Relaxed structures from a DFT study of interstitial O at the (111) twin boundary in MnP-type NiSi

They can include metastable forms and reference structures, such as a clean host or a free molecule. Learned potentials proposed many of the starting structures, and made any amorphous part.

A bicrystal and its third vector (Ni120OSi120), relaxed in r2SCAN:
241
Lattice="10.3848 6.2326 0 -7.9396 6.2326 0 0 0 25.5184" pbc="T T T"
Ni 0.104 1.31 0
Ni -0.789 5.009 0
Ni 5.317 5.012 0
Ni -1.727 7.542 0
Ni 4.382 7.545 0
Ni 3.489 11.245 0
Si -4.026 7.243 1.132
Si 2.091 7.242 1.134
Si 8.19 7.241 1.133
Ni 2.185 2.553 1.303
Si -0.029 3.242 1.3
Si -2.477 4.259 1.331
Si 3.631 4.264 1.336
Ni 0.356 8.784 1.295
Ni 6.46 8.781 1.3
Si -1.862 9.475 1.297
Si 4.247 9.476 1.301
Si 1.803 10.493 1.332
Ni -4.697 5.04 1.542
Ni 1.412 5.04 1.543
Ni 7.52 5.039 1.534
Si -0.323 6.581 1.646
Si -6.434 6.58 1.653
Si 5.777 6.576 1.654
Ni -2.547 6.246 2.478
Ni 3.557 6.244 2.496
Ni 9.67 6.247 2.479
Ni -1.69 2.522 2.757
Ni -3.524 8.759 2.757
Ni 2.588 8.759 2.761
Si 2.147 2.175 3.508
Si 0.315 8.406 3.497
Si 6.421 8.401 3.501
Ni 0.432 3.69 3.67
Ni -1.399 9.925 3.658
Ni 4.713 9.927 3.669
Si -4.283 5.483 3.803
Si 1.824 5.472 3.808
Si 7.932 5.478 3.796
Si -1.819 4.497 3.877
Si 4.288 4.493 3.897
Si 2.462 10.735 3.885
Ni -6.512 6.243 4.005
Ni -0.404 6.238 3.989
Ni 5.699 6.236 4.005
Si -0.299 1.528 4.248
Si -2.13 7.765 4.238
Si 3.984 7.769 4.253
Ni -4.385 7.479 4.997
Ni 1.731 7.478 4.982
Ni 7.832 7.47 4.986
Ni -3.535 3.737 5.232
Ni 0.742 9.977 5.231
Ni 2.569 3.739 5.258
Si -1.529 9.671 5.938
Si 0.312 3.425 5.957
Si 4.599 9.674 5.959
Ni -1.393 4.959 6.155
Ni 4.71 4.961 6.187
Ni 2.889 11.205 6.174
Si -6.102 6.727 6.323
Si -0.007 6.736 6.286
Si 6.11 6.719 6.316
Si -3.644 5.726 6.396
Si 2.464 5.737 6.407
Si 8.572 5.725 6.399
Ni -0.422 1.255 6.542
Ni -2.258 7.498 6.522
Ni 3.856 7.503 6.547
Si -2.128 2.786 6.731
Si 2.158 9.044 6.731
Si 3.974 2.789 6.775
Ni -0.106 8.749 7.429
Ni 1.713 2.478 7.475
Ni 6.001 8.712 7.462
Ni -5.36 4.979 7.73
Ni 0.733 4.982 7.713
Ni 6.859 4.967 7.721
Si -1.547 4.657 8.433
Si 4.607 4.687 8.48
Si 2.778 10.935 8.476
Ni -3.244 6.213 8.716
Ni 2.877 6.224 8.736
Ni 8.976 6.201 8.729
Si 0.01 1.699 8.84
Si 0.664 7.031 8.786
Si -1.836 7.985 8.788
Si 4.306 7.964 8.842
Si -5.471 6.971 8.931
Si 6.748 6.962 8.893
Ni -2.244 2.502 9.01
Ni 2.074 8.78 9.002
Ni 3.856 2.534 9.074
Si -3.958 4.029 9.219
Si 2.159 4.046 9.185
Si 0.333 10.266 9.222
Ni -0.134 3.677 9.927
Ni 6.003 3.682 9.974
Ni 4.166 9.936 9.982
Ni -1.046 6.221 10.052
Ni 5.031 6.203 10.231
Ni -7.211 6.214 10.264
Ni 1.111 7.438 11.012
Si -3.283 5.878 11.059
Si 2.869 5.887 11.103
Si 8.897 5.86 11.095
Ni 7.149 7.382 11.148
Ni -5.046 7.403 11.184
Si 0.542 5.266 11.304
Si 0.661 1.979 11.427
Si -1.822 2.925 11.383
Ni 2.187 3.643 11.383
Ni -4.028 3.667 11.432
Si -1.141 8.125 11.383
Si 4.931 8.179 11.413
Si 2.496 9.231 11.433
Ni 0.272 9.878 11.431
Si 4.381 2.941 11.453
Si -5.732 5.226 11.621
Si 6.483 5.19 11.62
Ni -1.036 1.213 12.759
Ni -2.173 4.765 12.759
Ni 4.204 4.881 12.758
O -0.222 5.162 12.759
Ni -2.835 7.409 12.759
Ni 3.224 7.462 12.759
Ni 2.351 11.145 12.758
Si -5.732 5.225 13.897
Si 6.483 5.19 13.898
Si 0.661 1.978 14.091
Si -1.823 2.925 14.136
Si 4.381 2.941 14.063
Ni 2.187 3.642 14.135
Ni -4.029 3.666 14.085
Si -1.141 8.124 14.133
Si 4.931 8.178 14.105
Si 2.495 9.231 14.085
Ni 0.272 9.877 14.087
Si 0.542 5.265 14.215
Ni -5.046 7.403 14.334
Si 2.87 5.887 14.414
Si 8.897 5.859 14.423
Ni 7.149 7.382 14.37
Si -3.284 5.878 14.458
Ni 1.112 7.437 14.507
Ni -7.211 6.213 15.254
Ni 5.031 6.202 15.287
Ni 6.003 3.682 15.544
Ni -1.047 6.221 15.467
Ni 4.166 9.935 15.536
Ni -0.134 3.676 15.591
Si -3.958 4.029 16.299
Si 2.159 4.045 16.333
Si 0.333 10.266 16.296
Ni 3.856 2.534 16.442
Ni -2.245 2.502 16.507
Ni 2.074 8.78 16.515
Si -5.472 6.972 16.587
Si 6.748 6.962 16.625
Si 0.009 1.698 16.679
Si 0.663 7.032 16.732
Si -1.837 7.985 16.73
Si 4.306 7.963 16.677
Ni -3.244 6.213 16.802
Ni 2.875 6.224 16.782
Ni 8.975 6.201 16.79
Si 4.607 4.687 17.037
Si 2.778 10.934 17.042
Si -1.547 4.656 17.085
Ni -5.36 4.979 17.788
Ni 0.733 4.982 17.804
Ni 6.859 4.967 17.797
Ni 1.712 2.477 18.043
Ni -0.108 8.748 18.089
Ni 6 8.712 18.056
Si 3.974 2.789 18.743
Si -2.128 2.786 18.787
Si 2.158 9.045 18.786
Ni -0.423 1.255 18.977
Ni -2.259 7.497 18.996
Ni 3.855 7.503 18.971
Si -3.644 5.726 19.121
Si 2.463 5.738 19.111
Si 8.573 5.725 19.119
Si -6.102 6.727 19.195
Si -0.009 6.736 19.232
Si 6.109 6.719 19.202
Ni 4.71 4.961 19.331
Ni 2.889 11.205 19.344
Ni -1.393 4.959 19.362
Si 0.311 3.425 19.561
Si -1.53 9.671 19.58
Si 4.598 9.674 19.559
Ni -3.535 3.738 20.285
Ni 2.568 3.74 20.26
Ni 0.741 9.978 20.287
Ni -4.386 7.479 20.521
Ni 1.73 7.478 20.536
Ni 7.831 7.47 20.531
Si -0.3 1.529 21.27
Si -2.13 7.765 21.281
Si 3.983 7.769 21.265
Ni -6.511 6.243 21.513
Ni -0.404 6.238 21.528
Ni 5.699 6.236 21.512
Si -1.819 4.497 21.641
Si 4.287 4.493 21.621
Si 2.462 10.735 21.632
Si -4.283 5.482 21.716
Si 1.823 5.472 21.71
Si 7.931 5.477 21.723
Ni 0.432 3.689 21.849
Ni -1.399 9.925 21.861
Ni 4.713 9.926 21.85
Si 2.147 2.176 22.011
Si 0.314 8.406 22.021
Si 6.42 8.401 22.018
Ni -1.69 2.523 22.762
Ni -3.525 8.759 22.762
Ni 2.588 8.759 22.758
Ni -2.547 6.245 23.04
Ni 3.557 6.244 23.022
Ni 9.67 6.247 23.039
Si -6.434 6.58 23.864
Si -0.323 6.581 23.872
Si 5.777 6.576 23.864
Ni -4.697 5.04 23.977
Ni 1.412 5.04 23.975
Ni 7.52 5.039 23.985
Ni 2.185 2.553 24.216
Si -0.029 3.242 24.219
Si -2.477 4.259 24.187
Si 3.631 4.264 24.183
Ni 0.356 8.784 24.223
Ni 6.46 8.781 24.219
Si -1.862 9.475 24.222
Si 4.247 9.476 24.218
Si 1.803 10.493 24.186
Si -4.026 7.243 24.386
Si 2.091 7.242 24.385
Si 8.19 7.241 24.386

A bicrystal and its third vector (Ni40OSi40), relaxed in r2SCAN:
81
Lattice="6.1081 0 0 -1.8314 6.2326 -0.0002 0 -0.0007 25.7784" pbc="T T T"
Ni 0.101 1.317 0.001
Ni -0.795 5.018 0.002
Si 3.911 1.016 1.133
Ni 2.18 2.556 1.301
Si -0.035 3.248 1.299
Si 3.627 4.267 1.334
Ni 1.408 5.045 1.537
Si 1.501 0.353 1.653
Ni 5.388 0.02 2.482
Ni 4.412 2.532 2.758
Si 2.141 2.182 3.505
Ni 0.428 3.701 3.661
Si 1.819 5.487 3.802
Si 4.283 4.504 3.889
Ni 1.419 0.013 4.001
Si -0.303 1.54 4.244
Ni 3.553 1.251 4.989
Ni 2.561 3.755 5.241
Si 0.298 3.451 5.946
Ni -1.405 4.975 6.179
Si 1.82 0.505 6.301
Si 2.46 5.738 6.42
Ni 5.673 1.277 6.536
Si 3.972 2.809 6.744
Ni 1.708 2.51 7.436
Ni 0.739 4.975 7.728
Si 4.579 4.673 8.479
Si 2.472 0.781 8.81
Si 0.013 1.74 8.83
Ni 2.852 6.215 8.767
Ni 3.884 2.53 9.021
Si 2.15 4.017 9.217
Ni -0.125 3.674 10.004
Ni -1.059 6.225 10.113
Ni 2.921 1.171 11.027
Si 2.892 5.89 11.158
Ni 2.119 3.624 11.42
Si 0.51 5.269 11.419
Si 0.662 1.893 11.484
Si 4.314 2.909 11.47
Ni 5.056 1.203 12.891
Ni 3.882 4.718 12.89
O -0.237 5.177 12.891
Si 0.662 1.894 14.297
Si 4.315 2.91 14.311
Ni 2.119 3.625 14.361
Si 0.511 5.27 14.362
Si 2.892 5.89 14.623
Ni 2.922 1.172 14.754
Ni -1.058 6.227 15.668
Ni -0.125 3.675 15.776
Si 2.15 4.018 16.564
Ni 3.884 2.531 16.76
Si 2.472 0.783 16.971
Si 0.013 1.741 16.95
Ni 2.853 6.216 17.014
Si 4.579 4.675 17.302
Ni 0.739 4.976 18.052
Ni 1.708 2.512 18.345
Si 3.972 2.811 19.037
Ni 5.674 1.279 19.244
Si 2.46 5.74 19.361
Si 1.82 0.506 19.48
Ni -1.405 4.977 19.602
Si 0.298 3.453 19.835
Ni 2.562 3.756 20.54
Ni 3.553 1.253 20.791
Si -0.302 1.542 21.537
Ni 1.419 0.015 21.78
Si 4.283 4.506 21.892
Si 1.819 5.489 21.978
Ni 0.428 3.703 22.12
Si 2.141 2.183 22.276
Ni 4.412 2.533 23.022
Ni 5.387 0.022 23.299
Si 1.501 0.353 24.128
Ni 1.407 5.047 24.243
Si 3.626 4.269 24.447
Ni 2.179 2.558 24.479
Si -0.035 3.249 24.481
Si 3.911 1.019 24.647
